Relaxed structures: Fm-3m K2O(110) on Immm RbO(011)

2 cells of K2O(110) on 3 of RbO(011), with [1-12] along [31-1]; the film is strained by +2.8% and −1.9% in the plane and −0.9% along its normal. The learned potential PET-MAD placed the film on the substrate, for up to three pairs of terminations. DFT then relaxed up to 6 Å on each side of the interface, with the rest of the substrate held and the rest of the film rigid, and the same atoms of each slab alone.

The interface (36 K, 42 O and 24 Rb atoms), relaxed in r2SCAN+rVV10:
102
Lattice="-6.21 -4.6033 0 6.21 -4.6033 0 0 0 50.4" pbc="T T F"
Rb -0.013 -7.579 7.266
Rb -2.083 -2.975 7.266
Rb 2.057 -2.975 7.266
O -4.156 -4.752 7.821
O -0.016 -4.752 7.821
O 4.124 -4.752 7.821
O -4.157 -3.763 8.97
O -0.017 -3.763 8.97
O 4.123 -3.763 8.97
Rb -2.082 -5.559 9.511
Rb 2.059 -5.559 9.511
Rb -0.011 -0.956 9.511
Rb -4.14 -3.698 11.833
Rb 0 -3.698 11.833
Rb 4.14 -3.698 11.833
O -2.07 -5.503 12.369
O 2.07 -5.503 12.369
O 0 -0.9 12.369
O 0 -9.127 13.525
O -2.07 -4.524 13.525
O 2.07 -4.524 13.525
Rb 0 -6.329 14.062
Rb -2.07 -1.726 14.062
Rb 2.07 -1.725 14.062
Rb 0 -9.058 16.374
Rb -2.07 -4.454 16.374
Rb 2.07 -4.454 16.374
O 0 -6.26 16.91
O -2.07 -1.656 16.91
O 2.07 -1.656 16.91
O -4.14 -5.28 18.066
O 0 -5.28 18.066
O 4.14 -5.28 18.066
Rb -2.08 -7.09 18.596
Rb 2.068 -7.065 18.618
Rb 0.015 -2.486 18.599
Rb 4.154 -5.252 20.943
Rb 0.006 -5.236 20.929
Rb -4.14 -5.143 20.886
O -2.131 -7.008 21.38
O 0.099 -2.406 21.396
O 2.056 -6.939 21.536
O -2.118 -6.03 22.521
O 0.082 -1.46 22.562
O 2.061 -6.053 22.761
Rb -1.961 -3.318 23.021
Rb -0.14 -7.925 23.062
Rb 2.124 -3.27 23.085
K -2.662 -5.86 25.322
K 3.439 -5.815 25.341
K 0.298 -5.731 25.337
K 0.205 -1.303 25.312
O -1.304 -8.179 25.531
O -1.208 -3.566 25.6
O -4.352 -5.842 27.484
O 1.842 -5.831 27.495
K 0.311 -8.15 27.566
K -2.838 -3.545 27.61
K 3.372 -3.53 27.629
K 0.332 -3.518 27.675
O -1.253 -8.139 29.815
K 0.283 -5.853 29.78
K -2.799 -5.831 29.786
K 3.407 -5.841 29.784
O -1.267 -3.531 29.831
K 0.284 -1.212 29.787
K 0.296 -8.136 32.004
O -4.367 -5.839 32.005
O 1.843 -5.839 32.005
K -2.82 -3.532 32.004
K 0.296 -3.532 32.004
K 3.39 -3.532 32.004
O -1.262 -8.14 34.222
K -2.809 -5.834 34.221
K 0.285 -5.834 34.221
K 3.401 -5.834 34.221
O -1.262 -3.537 34.222
K 0.285 -1.231 34.221
K 0.296 -8.136 36.439
O -4.367 -5.839 36.439
O 1.843 -5.839 36.439
K -2.82 -3.532 36.438
K 0.296 -3.532 36.439
K 3.39 -3.532 36.438
O -1.262 -8.14 38.656
K -2.809 -5.834 38.656
K 0.285 -5.834 38.656
K 3.401 -5.834 38.656
O -1.262 -3.537 38.656
K 0.285 -1.231 38.656
K 0.317 -8.138 40.842
K -2.838 -3.533 40.843
K 0.317 -3.535 40.842
K 3.373 -3.533 40.843
O -4.367 -5.837 40.972
O 1.843 -5.837 40.972
O -1.258 -8.144 42.886
O -1.258 -3.541 42.886
K -2.722 -5.833 43.141
K 0.229 -5.839 43.148
K 3.488 -5.833 43.141
K 0.229 -1.235 43.148

The strained slab of Fm-3m K2O(110) alone (36 K and 18 O atoms), relaxed in r2SCAN+rVV10:
54
Lattice="-6.21 -4.6033 0 6.21 -4.6033 0 0 0 32" pbc="T T F"
K -2.727 -5.834 7.086
K 0.223 -5.837 7.081
K 3.483 -5.834 7.086
K 0.223 -1.233 7.081
O -1.26 -8.143 7.353
O -1.26 -3.539 7.353
O -4.368 -5.838 9.251
O 1.842 -5.838 9.251
K 0.316 -8.137 9.391
K -2.836 -3.533 9.393
K 0.316 -3.534 9.391
K 3.374 -3.533 9.393
O -1.265 -8.138 11.612
K -2.806 -5.833 11.56
K 0.282 -5.834 11.559
K 3.404 -5.833 11.56
O -1.265 -3.535 11.612
K 0.282 -1.231 11.559
K 0.291 -8.135 13.775
O -4.372 -5.838 13.775
O 1.838 -5.838 13.775
K -2.825 -3.531 13.775
K 0.291 -3.531 13.775
K 3.385 -3.531 13.775
O -1.267 -8.14 15.993
K -2.814 -5.833 15.992
K 0.28 -5.833 15.992
K 3.396 -5.833 15.992
O -1.267 -3.536 15.993
K 0.28 -1.23 15.992
K 0.291 -8.135 18.209
O -4.372 -5.838 18.21
O 1.838 -5.838 18.21
K -2.825 -3.531 18.209
K 0.291 -3.531 18.209
K 3.385 -3.531 18.209
O -1.267 -8.14 20.427
K -2.814 -5.833 20.427
K 0.28 -5.833 20.426
K 3.396 -5.833 20.427
O -1.267 -3.536 20.427
K 0.28 -1.23 20.426
K 0.312 -8.137 22.613
K -2.843 -3.532 22.614
K 0.312 -3.534 22.613
K 3.367 -3.532 22.614
O -4.372 -5.836 22.743
O 1.838 -5.836 22.743
O -1.263 -8.143 24.657
O -1.263 -3.54 24.657
K -2.728 -5.832 24.912
K 0.223 -5.838 24.919
K 3.482 -5.832 24.912
K 0.224 -1.234 24.919
